Relaxed structures from a DFT study of these cases:
- the reaction Ni(acac)2* → Ni(acac)2(g) at the added Ni atom (originally bonded to 4 Cl) on NiCl2(10-14) with one added NiCl2 unit
- the reaction Ni(acac)* + Cl* + Hacac(g) → Ni(acac)2* + HCl(g) at the added Ni atom (originally bonded to 4 Cl) on NiCl2(10-14) with one added NiCl2 unit
- the reaction Ni* + 2 Cl* → NiCl2(g) at the added Ni atom (originally bonded to 4 Cl) on NiCl2(10-14) with one added NiCl2 unit
- the added Ni atom (originally bonded to 4 Cl) carrying 2 acac (the surface has 2 Cl fewer) on NiCl2(10-14) with one added NiCl2 unit
- the added Ni atom (originally bonded to 4 Cl) carrying 1 acac (the surface has 1 Cl fewer) on NiCl2(10-14) with one added NiCl2 unit
- the etch reaction NiCl2(s) + 2 Hacac(g) → Ni(acac)2(g) + 2 HCl(g) of bulk NiCl2 (R-3m)
- the reaction Ni* + 2 Cl* + 2 Hacac(g) → Ni(acac)2(g) + 2 HCl(g) at the added Ni atom (originally bonded to 4 Cl) on NiCl2(10-14) with one added NiCl2 unit

They can include metastable forms and reference structures, such as a clean host or a free molecule. Learned potentials proposed many of the starting structures, and made any amorphous part.

A slab (C10Cl48H14Ni25O4, net moment 50 μB), relaxed in r2SCAN+rVV10 with the first 18 atoms held:
101
Lattice="12.4831 0 0 -4.6805 11.5724 0 0 0 30" pbc="T T F"
Cl 9.55 1.821 6
Cl 6.689 3.749 6
Cl 3.828 5.678 6
Cl 0.968 7.607 6
Cl -1.893 9.536 6
Cl 7.73 11.464 6
Cl 4.924 1.132 6.312
Cl 2.064 3.06 6.312
Cl -0.797 4.989 6.312
Cl 8.825 6.918 6.312
Cl 5.965 8.847 6.312
Cl 3.104 10.775 6.312
Ni 7.295 1.563 6.384
Ni 4.435 3.492 6.384
Ni 1.574 5.42 6.384
Ni -1.287 7.349 6.384
Ni 8.336 9.278 6.384
Ni 5.475 11.207 6.384
Ni 4.865 1.047 8.717
Cl 7.224 1.46 8.703
Ni 2.001 2.971 8.721
Cl 4.36 3.384 8.702
Ni -0.86 4.894 8.724
Cl 1.5 5.311 8.701
Ni 8.766 6.824 8.722
Cl -1.358 7.237 8.701
Cl 3.55 8.363 8.75
Ni 5.908 8.76 8.715
Cl 8.268 9.17 8.7
Ni 3.046 10.694 8.714
Cl 5.405 11.101 8.7
Cl 2.514 0.64 8.758
Cl -0.348 2.567 8.768
Cl 9.272 4.492 8.771
Cl 6.415 6.431 8.76
Cl 0.691 10.289 8.752
Ni 2.476 0.581 11.145
Cl 4.822 0.98 11.106
Cl 1.966 2.906 11.113
Cl -0.887 4.836 11.11
Cl 8.727 6.777 11.106
Ni 3.512 8.305 11.131
Cl 5.86 8.71 11.099
Ni 0.653 10.227 11.136
Cl 3.002 10.629 11.1
Cl 0.127 0.162 11.186
Ni -0.389 2.507 11.168
Ni 9.23 4.427 11.164
Cl 4.006 5.972 11.172
Ni 6.376 6.378 11.154
Cl 1.146 7.885 11.183
Cl -1.707 9.808 11.194
Cl 9.762 2.092 11.268
Cl 6.864 4.062 11.261
Ni 0.058 0.061 13.499
Cl 9.24 4.419 13.516
Ni 3.944 5.884 13.484
Ni 1.098 7.812 13.501
Cl 3.457 8.245 13.543
Ni -1.747 9.733 13.512
Cl 0.62 10.165 13.542
Cl 2.44 0.504 13.566
Cl -0.382 2.422 13.583
Cl 6.301 6.384 13.557
Cl 7.342 1.699 13.662
Ni 9.718 2.029 13.7
Ni 6.842 4.049 13.686
Cl 4.536 3.731 13.901
Cl 1.688 5.632 13.928
Cl 8.49 9.456 13.944
Cl 5.633 11.35 13.892
Cl -1.143 7.559 13.979
O 7.247 3.928 15.735
O 9.403 2.241 15.762
H 7.928 6.706 15.862
Ni 7.395 1.909 15.975
H -0.512 3.544 16.141
H 3.025 1.798 16.236
H 3.22 9.15 16.213
O 7.672 0.086 16.502
O 5.567 1.939 16.538
C 9.924 3.136 16.529
C 7.995 4.678 16.462
C 7.556 6.087 16.686
H 6.47 6.153 16.684
C 4.869 0.906 16.789
H 11.666 1.944 16.823
C 2.049 10.841 16.751
C -1.111 2.991 16.871
H 1.638 8.723 16.933
C 0.692 11.175 16.865
C 3.412 1.168 17.039
C 9.217 4.247 16.997
C 2.477 9.417 16.965
H 2.829 0.252 17.11
H -0.006 10.374 17.068
H 7.966 6.487 17.612
H 9.739 4.928 17.655
H -0.896 3.405 17.856
H 2.961 9.333 17.942
H 3.309 1.731 17.97

A slab (C10Cl48H14Ni25O4, net moment 50 μB), relaxed in r2SCAN+rVV10 with the first 18 atoms held:
101
Lattice="12.4831 0 0 -4.6805 11.5724 0 0 0 30" pbc="T T F"
Cl 9.55 1.821 6
Cl 6.689 3.749 6
Cl 3.828 5.678 6
Cl 0.968 7.607 6
Cl -1.893 9.536 6
Cl 7.73 11.464 6
Cl 4.924 1.132 6.312
Cl 2.064 3.06 6.312
Cl -0.797 4.989 6.312
Cl 8.825 6.918 6.312
Cl 5.965 8.847 6.312
Cl 3.104 10.775 6.312
Ni 7.295 1.563 6.384
Ni 4.435 3.492 6.384
Ni 1.574 5.42 6.384
Ni -1.287 7.349 6.384
Ni 8.336 9.278 6.384
Ni 5.475 11.207 6.384
Ni 4.862 1.042 8.712
Cl 7.224 1.455 8.701
Ni 1.999 2.969 8.726
Cl 4.36 3.382 8.7
Ni -0.856 4.896 8.725
Cl 1.502 5.311 8.702
Cl 6.413 6.439 8.749
Ni 8.768 6.833 8.717
Cl -1.357 7.241 8.7
Ni 5.908 8.767 8.716
Cl 8.265 9.175 8.702
Cl 0.697 10.283 8.747
Ni 3.048 10.691 8.714
Cl 5.406 11.104 8.705
Cl 2.508 0.642 8.758
Cl -0.348 2.567 8.782
Cl 9.277 4.503 8.759
Cl 3.557 8.359 8.754
Ni 2.473 0.578 11.148
Cl 4.83 0.971 11.095
Cl 1.973 2.912 11.116
Cl 6.855 4.051 11.139
Ni 9.231 4.442 11.149
Cl -0.901 4.851 11.113
Ni 6.368 6.377 11.133
Cl 8.717 6.774 11.107
Ni 3.512 8.296 11.139
Cl 5.861 8.696 11.108
Ni 0.655 10.22 11.131
Cl 3.002 10.617 11.104
Cl 9.736 2.13 11.243
Ni -0.392 2.509 11.187
Cl 4.004 5.956 11.174
Cl 1.155 7.876 11.173
Cl -1.697 9.799 11.167
Cl 0.145 0.18 11.286
Ni 6.771 3.929 13.443
Cl 2.515 0.496 13.536
Ni 3.939 5.86 13.489
Ni 1.095 7.777 13.488
Ni -1.755 9.703 13.48
Cl -0.442 2.504 13.562
Cl 9.121 4.41 13.557
Cl 6.297 6.291 13.558
Cl 3.457 8.215 13.562
Cl 0.618 10.131 13.552
Cl 5.57 11.299 13.629
Ni 0.116 0.159 13.735
Cl 7.339 1.73 13.682
Ni 9.658 2.065 13.671
Cl 4.529 3.671 13.914
Cl 1.694 5.594 13.916
Cl -1.152 7.516 13.902
Cl 8.508 9.464 13.947
H 1.525 2.31 15.542
O 9.837 1.923 15.748
O 12.235 0.348 15.773
Ni 5.558 11.562 15.933
H 5.513 0.327 16.071
O 3.647 11.131 16.09
H 2.424 0.942 16.171
H 9.302 4.467 16.179
C 1.646 1.668 16.416
C 7.54 0.357 16.649
C 8.953 2.401 16.594
C 0.369 0.961 16.731
H 1.389 10.387 16.809
C 1.45 11.472 16.869
C 9.204 3.805 17.04
C 7.876 1.685 17.056
H 1.98 2.266 17.261
H 10.164 3.833 17.562
H 7.169 2.2 17.693
H 8.421 4.173 17.7
H 5.738 0.258 17.821
O 5.705 11.323 17.849
C -0.076 0.969 18.051
C 11.271 0.311 18.554
H 0.553 1.48 18.766
C 11.059 0.243 20.04
H 10.051 0.59 20.273
H 6.437 10.772 20.355
H 11.791 0.825 20.596

A slab (C10Cl48H14Ni25O4, net moment 50 μB), relaxed in r2SCAN+rVV10 with the first 18 atoms held:
101
Lattice="12.4831 0 0 -4.6805 11.5724 0 0 0 30" pbc="T T F"
Cl 9.55 1.821 6
Cl 6.689 3.749 6
Cl 3.828 5.678 6
Cl 0.968 7.607 6
Cl -1.893 9.536 6
Cl 7.73 11.464 6
Cl 4.924 1.132 6.312
Cl 2.064 3.06 6.312
Cl -0.797 4.989 6.312
Cl 8.825 6.918 6.312
Cl 5.965 8.847 6.312
Cl 3.104 10.775 6.312
Ni 7.295 1.563 6.384
Ni 4.435 3.492 6.384
Ni 1.574 5.42 6.384
Ni -1.287 7.349 6.384
Ni 8.336 9.278 6.384
Ni 5.475 11.207 6.384
Cl 2.518 0.64 8.747
Ni 4.866 1.043 8.712
Cl 7.223 1.456 8.704
Ni 2.003 2.973 8.715
Cl 4.362 3.383 8.701
Ni -0.861 4.901 8.727
Cl 1.5 5.315 8.701
Ni 8.767 6.826 8.727
Cl -1.36 7.243 8.704
Cl 3.552 8.359 8.745
Ni 5.906 8.757 8.716
Cl 8.264 9.17 8.701
Ni 3.044 10.688 8.713
Cl 5.401 11.098 8.701
Cl -0.345 2.575 8.756
Cl 9.277 4.501 8.777
Cl 6.418 6.43 8.756
Cl 0.692 10.283 8.751
Cl 0.136 0.159 11.142
Ni 2.476 0.577 11.132
Cl 4.817 0.97 11.1
Ni -0.389 2.506 11.147
Cl 1.963 2.904 11.104
Cl -0.892 4.837 11.12
Cl 3.998 5.968 11.141
Ni 6.37 6.364 11.149
Cl 8.718 6.773 11.12
Ni 3.508 8.297 11.131
Cl 5.855 8.693 11.105
Ni 0.649 10.219 11.139
Cl 2.995 10.614 11.1
Cl 9.766 2.102 11.216
Cl 6.864 4.052 11.219
Ni 9.226 4.43 11.181
Cl 1.146 7.879 11.176
Cl -1.706 9.801 11.177
Ni 0.048 0.035 13.445
Ni 3.914 5.845 13.442
Cl 7.324 1.604 13.496
Ni 1.08 7.793 13.493
Ni -1.764 9.71 13.494
Cl 2.425 0.486 13.559
Ni 9.686 1.999 13.631
Cl -0.401 2.392 13.559
Ni 6.796 3.939 13.636
Cl 9.168 4.354 13.556
Cl 6.273 6.308 13.558
Cl 3.444 8.215 13.558
Cl 0.599 10.144 13.56
Cl 4.467 3.647 13.73
Cl 5.599 11.301 13.7
Cl 1.671 5.604 13.91
Cl -1.166 7.529 13.911
Cl 8.468 9.436 13.912
O 9.352 2.108 15.693
O 6.954 3.619 15.703
Ni 7.398 1.652 15.791
H -0.661 2.856 16.11
H 5.077 9.143 16.15
O 3.202 11.359 16.177
O 5.544 1.265 16.27
H 5.488 6.162 16.272
H 2.757 1.812 16.373
H 7.226 5.966 16.502
C 10.171 1.579 16.567
C 6.118 4.136 16.557
C 4.275 11.002 16.721
C 6.251 5.606 16.824
C 4.786 2.073 16.866
C 11.312 2.449 16.984
H 3.506 9.023 16.959
C 4.465 9.537 16.968
C 10.009 0.316 17.088
C 3.414 1.578 17.217
C 5.117 3.417 17.178
H 3.425 0.497 17.346
H 10.91 3.305 17.534
H -0.46 1.92 17.617
H 6.106 11.503 17.734
H 4.445 3.962 17.828
H 6.102 5.815 17.884
H 4.999 9.35 17.9
H 3.014 2.072 18.101

A slab (C10Cl48H14Ni25O4, net moment 50 μB), relaxed in r2SCAN+rVV10 with the first 18 atoms held:
101
Lattice="12.4831 0 0 -4.6805 11.5724 0 0 0 30" pbc="T T F"
Cl 9.55 1.821 6
Cl 6.689 3.749 6
Cl 3.828 5.678 6
Cl 0.968 7.607 6
Cl -1.893 9.536 6
Cl 7.73 11.464 6
Cl 4.924 1.132 6.312
Cl 2.064 3.06 6.312
Cl -0.797 4.989 6.312
Cl 8.825 6.918 6.312
Cl 5.965 8.847 6.312
Cl 3.104 10.775 6.312
Ni 7.295 1.563 6.384
Ni 4.435 3.492 6.384
Ni 1.574 5.42 6.384
Ni -1.287 7.349 6.384
Ni 8.336 9.278 6.384
Ni 5.475 11.207 6.384
Ni 4.862 1.04 8.712
Cl 7.223 1.455 8.701
Ni 1.998 2.968 8.726
Cl 4.359 3.381 8.699
Ni -0.857 4.895 8.727
Cl 1.501 5.31 8.701
Cl 6.412 6.438 8.749
Ni 8.767 6.832 8.717
Cl -1.358 7.241 8.7
Ni 5.909 8.767 8.717
Cl 8.264 9.176 8.702
Cl 0.698 10.281 8.746
Ni 3.049 10.69 8.714
Cl 5.407 11.104 8.705
Cl 2.509 0.64 8.757
Cl -0.347 2.566 8.783
Cl 9.277 4.502 8.76
Cl 3.558 8.358 8.754
Ni 2.475 0.576 11.147
Cl 4.83 0.97 11.094
Cl 1.973 2.911 11.116
Cl 6.858 4.049 11.139
Ni 9.232 4.44 11.149
Cl -0.901 4.851 11.116
Ni 6.369 6.375 11.133
Cl 8.715 6.775 11.106
Ni 3.513 8.294 11.139
Cl 5.86 8.695 11.111
Ni 0.656 10.217 11.131
Cl 3.002 10.617 11.102
Cl 9.739 2.125 11.247
Ni -0.39 2.506 11.187
Cl 4.007 5.953 11.173
Cl 1.159 7.872 11.173
Cl -1.694 9.796 11.168
Cl 0.148 0.176 11.284
Ni 6.773 3.926 13.442
Cl 2.518 0.497 13.535
Ni 3.941 5.861 13.49
Ni 1.096 7.777 13.487
Ni -1.752 9.702 13.48
Cl -0.439 2.501 13.562
Cl 9.123 4.41 13.557
Cl 6.297 6.289 13.558
Cl 3.46 8.213 13.563
Cl 0.621 10.13 13.552
Cl 5.576 11.298 13.635
Ni 0.122 0.16 13.736
Cl 7.337 1.726 13.684
Ni 9.658 2.064 13.674
Cl 4.528 3.672 13.91
Cl 1.696 5.593 13.913
Cl -1.15 7.516 13.905
Cl 8.51 9.467 13.949
H 1.533 2.313 15.536
O 9.835 1.923 15.747
O 12.242 0.352 15.775
Ni 5.565 11.562 15.937
H 5.511 0.333 16.091
O 3.654 11.126 16.094
H 2.429 0.946 16.169
H 9.283 4.467 16.176
C 1.653 1.675 16.413
C 8.95 2.399 16.593
C 7.544 0.35 16.651
C 0.375 0.971 16.731
H 1.394 10.378 16.793
C 1.455 11.461 16.873
C 9.196 3.803 17.038
C 7.876 1.679 17.057
H 1.988 2.275 17.255
H 10.161 3.838 17.552
H 7.167 2.193 17.692
H 8.416 4.166 17.704
H 5.753 0.228 17.836
O 5.709 11.339 17.854
C -0.073 0.988 18.05
C 11.272 0.338 18.556
H 0.555 1.505 18.762
C 11.043 0.304 20.04
H 10.088 0.785 20.26
H 6.275 10.836 20.36
H 11.837 0.791 20.602

A molecule (C10H14NiO4, net moment 2 μB), relaxed in r2SCAN+rVV10:
29
C10H14NiO4
Ni 0.609 0.179 0.569
O 0.658 0.519 -1.314
C 1.233 -0.248 -2.149
C 1.083 0.154 -3.589
C 1.977 -1.392 -1.828
C 2.237 -1.843 -0.528
C 3.116 -3.041 -0.318
O 1.784 -1.308 0.535
H 0.022 0.182 -3.842
H 1.466 1.168 -3.718
H 1.601 -0.519 -4.267
H 2.416 -1.946 -2.645
H 3.964 -2.757 0.307
H 2.557 -3.801 0.231
H 3.48 -3.461 -1.253
O -1.081 -0.648 0.926
C -2.097 -0.01 1.347
C -3.351 -0.828 1.48
C -2.122 1.348 1.693
C -1.015 2.204 1.666
C -1.16 3.623 2.134
O 0.151 1.88 1.27
H -3.157 -1.675 2.141
H -3.613 -1.241 0.504
H -4.188 -0.251 1.866
H -3.059 1.756 2.043
H -0.455 3.806 2.947
H -2.169 3.851 2.471
H -0.888 4.297 1.32
